Relaxed structures from a DFT study of TaAl3 (I4/mmm); D022 structure, in shear on (010) along [100]

They can include metastable forms, forms that only their symmetry keeps from distorting, and reference structures, such as a clean host or a free molecule. Many lattices were held, and may come from another functional.

The crystal (TaAl3), relaxed in r2SCAN with its shear strain held at 1.4% and its other strains free:
{"group": "C2/m", "cell": {"a": 5.384, "b": 8.494, "c": 3.833, "beta": 134.59}, "sites": [["Al", "2b", 0, 0.5, 0], ["Al", "4h", 0, 0.25, 0.5], ["Ta", "2a", 0, 0, 0]]}

The crystal (TaAl3), relaxed in r2SCAN with its shear strain held at 3.5% and its other strains free:
{"group": "C2/m", "cell": {"a": 5.331, "b": 8.493, "c": 3.833, "beta": 133.93}, "sites": [["Al", "2b", 0, 0.5, 0], ["Al", "4h", 0, 0.25, 0.5], ["Ta", "2a", 0, 0, 0]]}

The crystal (TaAl3), relaxed in r2SCAN with its shear strain held at 7% and its other strains free:
{"group": "C2/m", "cell": {"a": 5.254, "b": 8.484, "c": 3.834, "beta": 132.75}, "sites": [["Al", "2b", 0, 0.5, 0], ["Al", "4h", 0, 0.2499, 0.5], ["Ta", "2a", 0, 0, 0]]}

The crystal (TaAl3), relaxed in r2SCAN with its shear strain held at 10.5% and its other strains free:
{"group": "C2/m", "cell": {"a": 5.188, "b": 8.471, "c": 3.837, "beta": 131.45}, "sites": [["Al", "2b", 0, 0.5, 0], ["Al", "4h", 0, 0.2498, 0.5], ["Ta", "2a", 0, 0, 0]]}

The crystal (TaAl3), relaxed in r2SCAN with its shear strain held at 14% and its other strains free:
{"group": "C2/m", "cell": {"a": 5.134, "b": 8.453, "c": 3.84, "beta": 130.05}, "sites": [["Al", "2b", 0, 0.5, 0], ["Al", "4h", 0, 0.2497, 0.5], ["Ta", "2a", 0, 0, 0]]}

The crystal (TaAl3), relaxed in r2SCAN with its shear strain held at 17.5% and its other strains free:
{"group": "C2/m", "cell": {"a": 5.091, "b": 8.432, "c": 3.844, "beta": 128.55}, "sites": [["Al", "2b", 0, 0.5, 0], ["Al", "4h", 0, 0.2496, 0.5], ["Ta", "2a", 0, 0, 0]]}

The crystal (TaAl3), relaxed in r2SCAN with its shear strain held at 21% and its other strains free:
{"group": "C2/m", "cell": {"a": 5.057, "b": 8.408, "c": 3.847, "beta": 126.97}, "sites": [["Al", "2b", 0, 0.5, 0], ["Al", "4h", 0, 0.2495, 0.5], ["Ta", "2a", 0, 0, 0]]}

The crystal (TaAl3), relaxed in r2SCAN with its shear strain held at 28% and its other strains free:
{"group": "C2/m", "cell": {"a": 5.039, "b": 8.317, "c": 3.837, "beta": 123.26}, "sites": [["Al", "2b", 0, 0.5, 0], ["Al", "4h", 0, 0.2506, 0.5], ["Ta", "2a", 0, 0, 0]]}

The crystal (TaAl3), relaxed in r2SCAN with its shear strain held at 31.5% and its other strains free:
{"group": "C2/m", "cell": {"a": 5.052, "b": 8.256, "c": 3.828, "beta": 121.24}, "sites": [["Al", "2b", 0, 0.5, 0], ["Al", "4h", 0, 0.2521, 0.5], ["Ta", "2a", 0, 0, 0]]}

The crystal (TaAl3), relaxed in r2SCAN with its shear strain held at 24.5% and its other strains free:
{"group": "C2/m", "cell": {"a": 5.042, "b": 8.365, "c": 3.842, "beta": 125.15}, "sites": [["Al", "2b", 0, 0.5, 0], ["Al", "4h", 0, 0.2498, 0.5], ["Ta", "2a", 0, 0, 0]]}

The crystal (TaAl3), relaxed in PBEsol with its shear strain held at 1.4% and its other strains free:
{"group": "C2/m", "cell": {"a": 5.38, "b": 8.502, "c": 3.83, "beta": 134.59}, "sites": [["Al", "2b", 0, 0.5, 0], ["Al", "4h", 0, 0.25, 0.5], ["Ta", "2a", 0, 0, 0]]}

The crystal (TaAl3), relaxed in PBEsol with its shear strain held at 3.5% and its other strains free:
{"group": "C2/m", "cell": {"a": 5.328, "b": 8.5, "c": 3.831, "beta": 133.93}, "sites": [["Al", "2b", 0, 0.5, 0], ["Al", "4h", 0, 0.25, 0.5], ["Ta", "2a", 0, 0, 0]]}

The crystal (TaAl3), relaxed in PBEsol with its shear strain held at 7% and its other strains free:
{"group": "C2/m", "cell": {"a": 5.251, "b": 8.49, "c": 3.832, "beta": 132.75}, "sites": [["Al", "2b", 0, 0.5, 0], ["Al", "4h", 0, 0.2499, 0.5], ["Ta", "2a", 0, 0, 0]]}

The crystal (TaAl3), relaxed in PBEsol with its shear strain held at 10.5% and its other strains free:
{"group": "C2/m", "cell": {"a": 5.186, "b": 8.475, "c": 3.835, "beta": 131.45}, "sites": [["Al", "2b", 0, 0.5, 0], ["Al", "4h", 0, 0.2498, 0.5], ["Ta", "2a", 0, 0, 0]]}

The crystal (TaAl3), relaxed in PBEsol with its shear strain held at 14% and its other strains free:
{"group": "C2/m", "cell": {"a": 5.133, "b": 8.454, "c": 3.839, "beta": 130.04}, "sites": [["Al", "2b", 0, 0.5, 0], ["Al", "4h", 0, 0.2497, 0.5], ["Ta", "2a", 0, 0, 0]]}

The crystal (TaAl3), relaxed in PBEsol with its shear strain held at 17.5% and its other strains free:
{"group": "C2/m", "cell": {"a": 5.091, "b": 8.431, "c": 3.843, "beta": 128.54}, "sites": [["Al", "2b", 0, 0.5, 0], ["Al", "4h", 0, 0.2496, 0.5], ["Ta", "2a", 0, 0, 0]]}

The crystal (TaAl3), relaxed in PBEsol with its shear strain held at 21% and its other strains free:
{"group": "C2/m", "cell": {"a": 5.059, "b": 8.403, "c": 3.846, "beta": 126.96}, "sites": [["Al", "2b", 0, 0.5, 0], ["Al", "4h", 0, 0.2495, 0.5], ["Ta", "2a", 0, 0, 0]]}

The crystal (TaAl3), relaxed in PBEsol with its shear strain held at 28% and its other strains free:
{"group": "C2/m", "cell": {"a": 5.046, "b": 8.301, "c": 3.836, "beta": 123.2}, "sites": [["Al", "2b", 0, 0.5, 0], ["Al", "4h", 0, 0.2506, 0.5], ["Ta", "2a", 0, 0, 0]]}

The crystal (TaAl3), relaxed in PBEsol with its shear strain held at 24.5% and its other strains free:
{"group": "C2/m", "cell": {"a": 5.045, "b": 8.355, "c": 3.842, "beta": 125.13}, "sites": [["Al", "2b", 0, 0.5, 0], ["Al", "4h", 0, 0.2499, 0.5], ["Ta", "2a", 0, 0, 0]]}

The crystal (TaAl3), relaxed in RPBE with its shear strain held at 1.4% and its other strains free:
{"group": "C2/m", "cell": {"a": 5.452, "b": 8.609, "c": 3.882, "beta": 134.59}, "sites": [["Al", "2b", 0, 0.5, 0], ["Al", "4h", 0, 0.25, 0.5], ["Ta", "2a", 0, 0, 0]]}

The crystal (TaAl3), relaxed in RPBE with its shear strain held at 3.5% and its other strains free:
{"group": "C2/m", "cell": {"a": 5.399, "b": 8.607, "c": 3.882, "beta": 133.94}, "sites": [["Al", "2b", 0, 0.5, 0], ["Al", "4h", 0, 0.25, 0.5], ["Ta", "2a", 0, 0, 0]]}

The crystal (TaAl3), relaxed in RPBE with its shear strain held at 7% and its other strains free:
{"group": "C2/m", "cell": {"a": 5.322, "b": 8.598, "c": 3.884, "beta": 132.76}, "sites": [["Al", "2b", 0, 0.5, 0], ["Al", "4h", 0, 0.2499, 0.5], ["Ta", "2a", 0, 0, 0]]}

The crystal (TaAl3), relaxed in RPBE with its shear strain held at 10.5% and its other strains free:
{"group": "C2/m", "cell": {"a": 5.256, "b": 8.583, "c": 3.888, "beta": 131.47}, "sites": [["Al", "2b", 0, 0.5, 0], ["Al", "4h", 0, 0.2499, 0.5], ["Ta", "2a", 0, 0, 0]]}

The crystal (TaAl3), relaxed in RPBE with its shear strain held at 14% and its other strains free:
{"group": "C2/m", "cell": {"a": 5.203, "b": 8.563, "c": 3.894, "beta": 130.08}, "sites": [["Al", "2b", 0, 0.5, 0], ["Al", "4h", 0, 0.2498, 0.5], ["Ta", "2a", 0, 0, 0]]}

The crystal (TaAl3), relaxed in RPBE with its shear strain held at 17.5% and its other strains free:
{"group": "C2/m", "cell": {"a": 5.16, "b": 8.539, "c": 3.9, "beta": 128.61}, "sites": [["Al", "2b", 0, 0.5, 0], ["Al", "4h", 0, 0.2497, 0.5], ["Ta", "2a", 0, 0, 0]]}

The crystal (TaAl3), relaxed in RPBE with its shear strain held at 21% and its other strains free:
{"group": "C2/m", "cell": {"a": 5.128, "b": 8.511, "c": 3.906, "beta": 127.06}, "sites": [["Al", "2b", 0, 0.5, 0], ["Al", "4h", 0, 0.2496, 0.5], ["Ta", "2a", 0, 0, 0]]}

The crystal (TaAl3), relaxed in RPBE with its shear strain held at 28% and its other strains free:
{"group": "C2/m", "cell": {"a": 5.119, "b": 8.396, "c": 3.907, "beta": 123.43}, "sites": [["Al", "2b", 0, 0.5, 0], ["Al", "4h", 0, 0.251, 0.5], ["Ta", "2a", 0, 0, 0]]}

The crystal (TaAl3), relaxed in RPBE with its shear strain held at 24.5% and its other strains free:
{"group": "C2/m", "cell": {"a": 5.117, "b": 8.457, "c": 3.906, "beta": 125.28}, "sites": [["Al", "2b", 0, 0.5, 0], ["Al", "4h", 0, 0.2501, 0.5], ["Ta", "2a", 0, 0, 0]]}
